Relaxed structures from a DFT study of SiH2Cl2 adsorbed on bare bixbyite In2O3(111)

They can include metastable forms and reference structures, such as a clean host or a free molecule. Learned potentials proposed many of the starting structures, and made any amorphous part.

A slab (Cl2H2In48O72Si), relaxed in r2SCAN+rVV10 with the first 40 atoms held:
125
Lattice="14.3236 0 0 -7.1618 12.4046 0 0 0 29" pbc="T T F"
O -0.072 6.263 5
O 1.769 9.211 5
O -1.705 9.331 5
O 3.417 6.011 5.369
O -3.668 6.436 5.37
O 0.243 12.359 5.369
O 10.505 0.03 5.508
O 8.788 2.981 5.468
O 1.933 3.287 5.507
O 5.347 3.3 5.468
O 7.343 6.12 5.468
O 9.039 9.083 5.508
In -0.003 8.268 5.784
In 6.966 1.944 5.857
In 9.152 5.06 5.857
In 5.36 5.396 5.857
In -1.804 5.543 5.966
In 3.259 8.071 5.965
In -1.462 11.191 5.966
In 10.611 2.016 6.104
In 3.6 2.203 6.105
In 1.517 5.307 6.093
In 7.268 8.181 6.105
In -3.327 8.433 6.094
In 1.802 11.065 6.093
In 0.326 2.225 6.333
In -5.4 11.005 6.333
In 5.066 11.575 6.333
O 1.904 0.682 6.372
O 12.775 1.308 6.37
O 6.798 10.41 6.373
O 5.116 0.781 6.595
O 11.085 4.04 6.595
O 5.277 7.579 6.595
O -0.346 4.232 6.854
O 3.665 9.989 6.854
O -3.326 10.585 6.854
O 1.596 7.308 7.069
O -1.633 7.364 7.07
O 0.03 10.133 7.069
O 7.237 2.188 7.947
O 5.476 5.052 7.948
O 8.808 5.156 7.954
O 10.524 1.811 8.233
O 3.471 2.376 8.232
O 7.488 8.197 8.231
O 1.928 4.867 8.347
O -3.91 8.299 8.381
O 1.976 11.652 8.358
O 0.305 1.984 8.471
O -5.598 11.167 8.479
O 5.284 11.685 8.475
In 10.515 3.995 8.739
In 5.348 1.285 8.755
In 12.582 1.358 8.805
In 5.588 7.12 8.774
In 6.854 10.206 8.8
In 2.035 0.853 8.89
In 0.014 4.132 8.97
In 7.173 4.127 8.969
In -3.588 10.343 8.984
In 3.571 10.337 8.966
In 3.818 4.295 9.134
In 1.743 6.909 9.127
In -2.037 7.43 9.128
In 0.303 10.455 9.115
In 8.715 1.141 9.187
In 8.971 6.98 9.195
O -1.946 3.4 9.545
O -0.328 6.231 9.506
O 1.877 9.015 9.452
O -1.576 9.532 9.485
O 5.182 9.04 9.568
O -3.281 12.397 9.624
O 6.823 0.058 9.712
O 10.844 5.878 9.717
O 3.802 6.459 9.73
O 5.566 3.085 9.965
O 8.88 3.211 9.985
O 7.112 6.067 9.984
O 7.151 10.5 10.847
O 12.774 0.998 10.895
O 1.58 1.01 10.974
O 0.289 3.929 11.115
O -3.84 10.096 11.11
O 3.496 10.685 11.084
O 3.301 4.168 11.177
O 9.055 0.685 11.346
O 1.523 6.988 11.437
O 9.202 7.486 11.356
O -1.89 7.575 11.594
In 2.093 9.094 11.591
In -1.763 9.66 11.623
O 0.361 10.264 11.573
In -1.618 3.012 11.729
In -0.287 6.007 11.671
In 7.059 0.076 11.843
In 10.721 6.085 11.845
In 5.342 9.552 11.829
In 3.594 6.164 11.931
In -3.833 12.267 11.883
In 11.068 0.184 11.975
In 8.631 9.464 11.988
In 1.883 2.87 12.066
In 8.95 2.871 12.086
In 5.188 3.206 12.059
In 7.328 6.306 12.089
In 7.165 12.331 12.054
O -1.946 4.977 12.438
O 3.792 8.203 12.414
O -1.88 11.588 12.444
O 6.986 2.132 12.479
O 8.974 4.966 12.469
O 5.515 5.271 12.464
O 3.68 1.845 12.611
O 10.908 2.25 12.563
O 6.918 8.306 12.576
O -5.477 11.356 12.936
O 5.415 11.437 12.885
O -0.007 1.999 13.15
Cl 1.938 4.888 13.786
Si -0.14 2.23 14.78
H -0.748 3.551 15.037
H 1.183 2.066 15.412
Cl 12.93 0.823 15.582

A slab (Cl2H2In48O72Si), relaxed in r2SCAN+rVV10 with the first 40 atoms held:
125
Lattice="14.3236 0 0 -7.1618 12.4046 0 0 0 29" pbc="T T F"
O -0.072 6.263 5
O 1.769 9.211 5
O -1.705 9.331 5
O 3.417 6.011 5.369
O -3.668 6.436 5.37
O 0.243 12.359 5.369
O 10.505 0.03 5.508
O 8.788 2.981 5.468
O 1.933 3.287 5.507
O 5.347 3.3 5.468
O 7.343 6.12 5.468
O 9.039 9.083 5.508
In -0.003 8.268 5.784
In 6.966 1.944 5.857
In 9.152 5.06 5.857
In 5.36 5.396 5.857
In -1.804 5.543 5.966
In 3.259 8.071 5.965
In -1.462 11.191 5.966
In 10.611 2.016 6.104
In 3.6 2.203 6.105
In 1.517 5.307 6.093
In 7.268 8.181 6.105
In -3.327 8.433 6.094
In 1.802 11.065 6.093
In 0.326 2.225 6.333
In -5.4 11.005 6.333
In 5.066 11.575 6.333
O 1.904 0.682 6.372
O 12.775 1.308 6.37
O 6.798 10.41 6.373
O 5.116 0.781 6.595
O 11.085 4.04 6.595
O 5.277 7.579 6.595
O -0.346 4.232 6.854
O 3.665 9.989 6.854
O -3.326 10.585 6.854
O 1.596 7.308 7.069
O -1.633 7.364 7.07
O 0.03 10.133 7.069
O 7.222 2.193 7.955
O 5.461 5.052 7.953
O 8.805 5.152 7.954
O 10.52 1.81 8.235
O 3.468 2.384 8.237
O 7.492 8.203 8.229
O 1.927 4.861 8.376
O -3.914 8.299 8.367
O 1.976 11.641 8.367
O 0.305 1.986 8.469
O -5.6 11.151 8.471
O 5.279 11.683 8.473
In 10.524 3.987 8.75
In 5.345 1.289 8.757
In 12.58 1.359 8.833
In 5.605 7.126 8.753
In 6.849 10.214 8.812
In 2.037 0.835 8.854
In -0.001 4.126 8.982
In 7.165 4.132 8.968
In -3.585 10.337 8.974
In 3.573 10.332 8.972
In 1.737 6.904 9.119
In -2.046 7.441 9.121
In 0.305 10.454 9.119
In 8.714 1.14 9.19
In 3.805 4.287 9.174
In 8.972 6.978 9.183
O -0.313 6.259 9.49
O 1.873 8.99 9.479
O -1.572 9.534 9.477
O -1.941 3.399 9.576
O 5.182 9.032 9.572
O -3.27 12.383 9.591
O 6.821 0.062 9.712
O 10.844 5.884 9.701
O 3.805 6.466 9.701
O 5.529 3.114 9.976
O 8.868 3.214 9.983
O 7.105 6.072 9.982
O 1.595 0.951 10.918
O 12.755 0.982 10.899
O 7.137 10.52 10.86
O 0.314 3.976 11.129
O -3.838 10.087 11.093
O 3.493 10.679 11.089
O 9.041 0.675 11.341
O 3.272 4.247 11.303
O 9.201 7.491 11.342
In -0.323 6.035 11.627
O 1.547 6.945 11.562
O -1.903 7.585 11.564
In 2.087 9.092 11.614
In -1.762 9.662 11.616
O 0.362 10.257 11.568
In 7.054 0.08 11.844
In -1.579 2.982 11.842
In 10.711 6.08 11.832
In 3.717 6.252 11.839
In 5.352 9.59 11.843
In -3.829 12.24 11.852
In 11.059 0.187 11.977
In 1.868 2.788 11.987
In 8.629 9.472 11.982
In 8.95 2.873 12.085
In 5.199 3.216 12.081
In 7.357 6.323 12.087
In 7.158 12.349 12.114
O -1.955 4.992 12.395
O 3.811 8.234 12.431
O -1.876 11.58 12.438
O 3.711 1.821 12.516
O 6.988 2.142 12.475
O 8.973 4.97 12.462
O 5.542 5.29 12.467
O 10.884 2.243 12.552
O 6.917 8.313 12.569
O -5.462 11.345 12.93
O 5.393 11.448 12.925
O 0.004 1.94 13.036
H 1.55 3.426 13.861
Si 0.529 2.468 14.653
H 0.815 1.094 15.107
Cl -1.33 3.296 15.113
Cl 1.579 3.364 16.34

A slab (Cl2H2In48O72Si), relaxed in r2SCAN+rVV10 with the first 40 atoms held:
125
Lattice="14.3236 0 0 -7.1618 12.4046 0 0 0 29" pbc="T T F"
O -0.072 6.263 5
O 1.769 9.211 5
O -1.705 9.331 5
O 3.417 6.011 5.369
O -3.668 6.436 5.37
O 0.243 12.359 5.369
O 10.505 0.03 5.508
O 8.788 2.981 5.468
O 1.933 3.287 5.507
O 5.347 3.3 5.468
O 7.343 6.12 5.468
O 9.039 9.083 5.508
In -0.003 8.268 5.784
In 6.966 1.944 5.857
In 9.152 5.06 5.857
In 5.36 5.396 5.857
In -1.804 5.543 5.966
In 3.259 8.071 5.965
In -1.462 11.191 5.966
In 10.611 2.016 6.104
In 3.6 2.203 6.105
In 1.517 5.307 6.093
In 7.268 8.181 6.105
In -3.327 8.433 6.094
In 1.802 11.065 6.093
In 0.326 2.225 6.333
In -5.4 11.005 6.333
In 5.066 11.575 6.333
O 1.904 0.682 6.372
O 12.775 1.308 6.37
O 6.798 10.41 6.373
O 5.116 0.781 6.595
O 11.085 4.04 6.595
O 5.277 7.579 6.595
O -0.346 4.232 6.854
O 3.665 9.989 6.854
O -3.326 10.585 6.854
O 1.596 7.308 7.069
O -1.633 7.364 7.07
O 0.03 10.133 7.069
O 7.225 2.2 7.966
O 5.464 5.054 7.96
O 8.812 5.145 7.973
O 10.504 1.827 8.242
O 3.47 2.382 8.232
O 7.49 8.193 8.238
O 1.936 4.869 8.359
O -3.916 8.288 8.376
O 1.977 11.649 8.372
O 0.312 1.986 8.462
O -5.596 11.135 8.464
O 5.277 11.68 8.462
In 2.046 0.821 8.828
In 5.346 1.288 8.755
In 12.581 1.362 8.817
In 10.523 3.991 8.782
In 5.599 7.124 8.751
In 6.849 10.218 8.826
In 0.006 4.132 8.965
In 7.161 4.127 8.99
In -3.586 10.332 8.974
In 3.576 10.338 8.969
In 1.74 6.91 9.114
In -2.044 7.442 9.115
In 0.306 10.455 9.116
In 8.714 1.148 9.209
In 3.791 4.281 9.187
In 8.97 6.974 9.208
O -0.31 6.278 9.477
O 1.874 8.995 9.48
O -1.572 9.533 9.478
O -1.929 3.404 9.562
O 5.178 9.03 9.571
O -3.251 12.369 9.581
O 6.826 0.061 9.707
O 3.801 6.453 9.71
O 10.841 5.894 9.755
O 5.501 3.118 9.98
O 7.097 6.066 10.005
O 8.858 3.232 10.052
O 1.631 0.9 10.873
O 12.741 0.95 10.856
O 7.128 10.549 10.868
O 0.359 4.027 11.075
O -3.849 10.061 11.092
O 3.488 10.688 11.086
O 3.229 4.223 11.347
O 9.031 0.661 11.369
O 9.156 7.456 11.388
In -0.305 6.023 11.611
O 1.549 6.959 11.571
O -1.867 7.599 11.576
In 2.087 9.103 11.615
In -1.769 9.672 11.615
O 0.353 10.26 11.572
In 7.03 0.063 11.838
In -1.512 2.958 11.827
In 3.684 6.251 11.841
In 5.339 9.632 11.845
In -3.532 6.182 11.884
In -3.847 12.237 11.856
In 11.074 0.198 11.968
In 1.799 2.719 11.984
In 8.61 9.492 11.989
In 5.146 3.202 12.082
In 7.263 6.395 12.091
In -0.001 0.004 12.158
In 8.936 2.774 12.152
O 6.925 2.112 12.429
O -1.922 4.973 12.404
O 3.811 8.24 12.427
O -1.902 11.577 12.445
O 10.923 2.252 12.517
O 5.508 5.288 12.47
O 3.652 1.827 12.581
O 8.946 4.943 12.606
O 6.885 8.37 12.584
O 0.064 2.007 12.937
O -5.464 11.347 12.945
O 5.389 11.471 12.942
H 10.352 6.24 13.926
Si 9.104 5.397 14.327
H 7.813 6.172 14.323
Cl 8.888 3.344 14.882
Cl 9.585 5.978 16.325

A slab (Cl2H2In48O72Si), relaxed in r2SCAN+rVV10 with the first 40 atoms held:
125
Lattice="14.3236 0 0 -7.1618 12.4046 0 0 0 29" pbc="T T F"
O -0.072 6.263 5
O 1.769 9.211 5
O -1.705 9.331 5
O 3.417 6.011 5.369
O -3.668 6.436 5.37
O 0.243 12.359 5.369
O 10.505 0.03 5.508
O 8.788 2.981 5.468
O 1.933 3.287 5.507
O 5.347 3.3 5.468
O 7.343 6.12 5.468
O 9.039 9.083 5.508
In -0.003 8.268 5.784
In 6.966 1.944 5.857
In 9.152 5.06 5.857
In 5.36 5.396 5.857
In -1.804 5.543 5.966
In 3.259 8.071 5.965
In -1.462 11.191 5.966
In 10.611 2.016 6.104
In 3.6 2.203 6.105
In 1.517 5.307 6.093
In 7.268 8.181 6.105
In -3.327 8.433 6.094
In 1.802 11.065 6.093
In 0.326 2.225 6.333
In -5.4 11.005 6.333
In 5.066 11.575 6.333
O 1.904 0.682 6.372
O 12.775 1.308 6.37
O 6.798 10.41 6.373
O 5.116 0.781 6.595
O 11.085 4.04 6.595
O 5.277 7.579 6.595
O -0.346 4.232 6.854
O 3.665 9.989 6.854
O -3.326 10.585 6.854
O 1.596 7.308 7.069
O -1.633 7.364 7.07
O 0.03 10.133 7.069
O 7.238 2.189 7.947
O 5.475 5.052 7.949
O 8.807 5.155 7.954
O 10.524 1.812 8.232
O 3.473 2.377 8.23
O 7.487 8.196 8.23
O 1.926 4.865 8.35
O -3.911 8.299 8.379
O 1.978 11.651 8.359
O 0.305 1.985 8.47
O -5.6 11.166 8.479
O 5.284 11.687 8.476
In 10.517 3.996 8.74
In 5.351 1.286 8.754
In 12.582 1.362 8.803
In 5.585 7.119 8.776
In 6.852 10.204 8.795
In 2.039 0.854 8.881
In 0.013 4.13 8.976
In 7.172 4.128 8.97
In -3.588 10.341 8.983
In 3.573 10.336 8.966
In 3.817 4.295 9.136
In 1.742 6.908 9.128
In -2.037 7.43 9.129
In 0.304 10.455 9.114
In 8.715 1.142 9.184
In 8.97 6.981 9.192
O -0.328 6.228 9.507
O 1.878 9.016 9.453
O -1.575 9.532 9.484
O -1.948 3.401 9.552
O 5.182 9.04 9.568
O -3.276 12.395 9.618
O 6.825 0.058 9.711
O 10.841 5.882 9.713
O 3.8 6.457 9.734
O 5.568 3.084 9.965
O 8.881 3.212 9.985
O 7.11 6.069 9.983
O 7.147 10.493 10.845
O 12.774 1.004 10.893
O 1.593 1.01 10.961
O 0.284 3.922 11.128
O -3.84 10.097 11.109
O 3.504 10.682 11.088
O 3.301 4.163 11.175
O 9.055 0.685 11.342
O 1.519 6.99 11.436
O 9.197 7.489 11.354
O -1.892 7.578 11.591
In 2.093 9.093 11.591
In -1.762 9.661 11.622
O 0.364 10.266 11.572
In -0.29 6.008 11.673
In 7.06 0.076 11.841
In -1.618 3.014 11.75
In 10.715 6.089 11.841
In 5.341 9.555 11.838
In 3.587 6.159 11.939
In -3.83 12.268 11.877
In 11.068 0.184 11.964
In 8.632 9.464 11.991
In 7.17 12.328 12.019
In 1.885 2.868 12.075
In 8.951 2.873 12.085
In 5.187 3.205 12.059
In 7.324 6.308 12.088
O -1.954 4.984 12.422
O 3.792 8.203 12.416
O -1.879 11.588 12.443
O 6.987 2.132 12.479
O 8.971 4.967 12.467
O 5.514 5.27 12.464
O 3.683 1.842 12.615
O 10.907 2.243 12.565
O 6.918 8.31 12.583
O -5.479 11.36 12.932
O 5.421 11.457 12.896
O 0.041 1.95 13.148
Cl 1.96 4.901 13.782
Si -0.056 1.904 14.794
H 13.656 0.63 15.22
H 1.282 2.119 15.38
Cl -1.282 3.425 15.419

A slab (Cl2H2In48O72Si), relaxed in r2SCAN+rVV10 with the first 40 atoms held:
125
Lattice="14.3236 0 0 -7.1618 12.4046 0 0 0 29" pbc="T T F"
O -0.072 6.263 5
O 1.769 9.211 5
O -1.705 9.331 5
O 3.417 6.011 5.369
O -3.668 6.436 5.37
O 0.243 12.359 5.369
O 10.505 0.03 5.508
O 8.788 2.981 5.468
O 1.933 3.287 5.507
O 5.347 3.3 5.468
O 7.343 6.12 5.468
O 9.039 9.083 5.508
In -0.003 8.268 5.784
In 6.966 1.944 5.857
In 9.152 5.06 5.857
In 5.36 5.396 5.857
In -1.804 5.543 5.966
In 3.259 8.071 5.965
In -1.462 11.191 5.966
In 10.611 2.016 6.104
In 3.6 2.203 6.105
In 1.517 5.307 6.093
In 7.268 8.181 6.105
In -3.327 8.433 6.094
In 1.802 11.065 6.093
In 0.326 2.225 6.333
In -5.4 11.005 6.333
In 5.066 11.575 6.333
O 1.904 0.682 6.372
O 12.775 1.308 6.37
O 6.798 10.41 6.373
O 5.116 0.781 6.595
O 11.085 4.04 6.595
O 5.277 7.579 6.595
O -0.346 4.232 6.854
O 3.665 9.989 6.854
O -3.326 10.585 6.854
O 1.596 7.308 7.069
O -1.633 7.364 7.07
O 0.03 10.133 7.069
O 5.433 5.032 7.944
O 7.207 2.206 7.951
O 8.803 5.146 7.953
O 10.523 1.816 8.24
O 3.469 2.389 8.225
O 7.478 8.202 8.229
O -3.91 8.294 8.339
O 1.935 4.862 8.363
O 1.98 11.64 8.385
O 0.299 1.975 8.47
O -5.605 11.142 8.473
O 5.289 11.667 8.477
In 5.599 7.098 8.733
In 2.06 0.826 8.792
In 5.341 1.289 8.751
In 12.579 1.345 8.836
In 10.539 4.01 8.784
In 6.872 10.208 8.847
In 0.003 4.127 8.973
In 7.149 4.134 8.97
In -3.583 10.325 8.976
In 3.576 10.341 8.972
In 1.737 6.914 9.118
In -2.052 7.436 9.13
In 0.29 10.453 9.128
In 8.697 1.158 9.161
In 3.787 4.279 9.189
In 8.974 6.966 9.162
O -0.293 6.256 9.454
O 1.898 9.011 9.51
O -1.58 9.554 9.49
O -1.928 3.359 9.608
O 5.177 9.012 9.555
O -3.258 12.38 9.565
O 6.819 0.069 9.699
O 3.795 6.46 9.714
O 10.849 5.885 9.755
O 5.501 3.109 9.987
O 8.858 3.221 9.976
O 7.044 6.044 9.969
O 1.651 0.939 10.839
O 12.701 0.876 10.916
O 7.09 10.524 10.94
O 0.335 4.029 11.101
O -3.863 10.116 11.082
O 3.6 10.682 11.142
O 9.089 7.501 11.204
O 8.998 0.707 11.293
O 3.222 4.224 11.344
O -1.852 7.589 11.437
In -0.342 6.039 11.596
O 1.542 6.965 11.585
In 2.076 9.112 11.649
O 0.358 10.276 11.583
In 5.389 9.454 11.725
In -1.815 9.651 11.655
In 7.033 0.09 11.832
In 3.684 6.242 11.842
In -3.83 12.242 11.839
In 10.951 0.233 11.903
In -1.548 2.993 11.862
In 0.074 0.022 12.03
In 1.796 2.738 11.986
In 10.697 6.251 11.968
In 8.938 2.927 12.078
In 5.161 3.214 12.088
In 7.349 6.324 12.064
In 8.712 9.416 12.15
O -1.965 5.011 12.421
O 3.806 8.239 12.448
O -1.888 11.594 12.438
O 6.972 2.155 12.472
O 8.964 4.999 12.469
O 5.51 5.295 12.477
O 3.652 1.837 12.58
O 10.881 2.245 12.561
O 6.9 8.302 12.635
O 0.038 1.977 12.916
O -5.484 11.389 12.938
O 5.421 11.436 13.135
Cl -3.882 8.162 13.817
Cl 2.804 11.55 14.469
Si 4.903 11.282 14.662
H 5.077 9.924 15.207
H 5.353 12.359 15.56
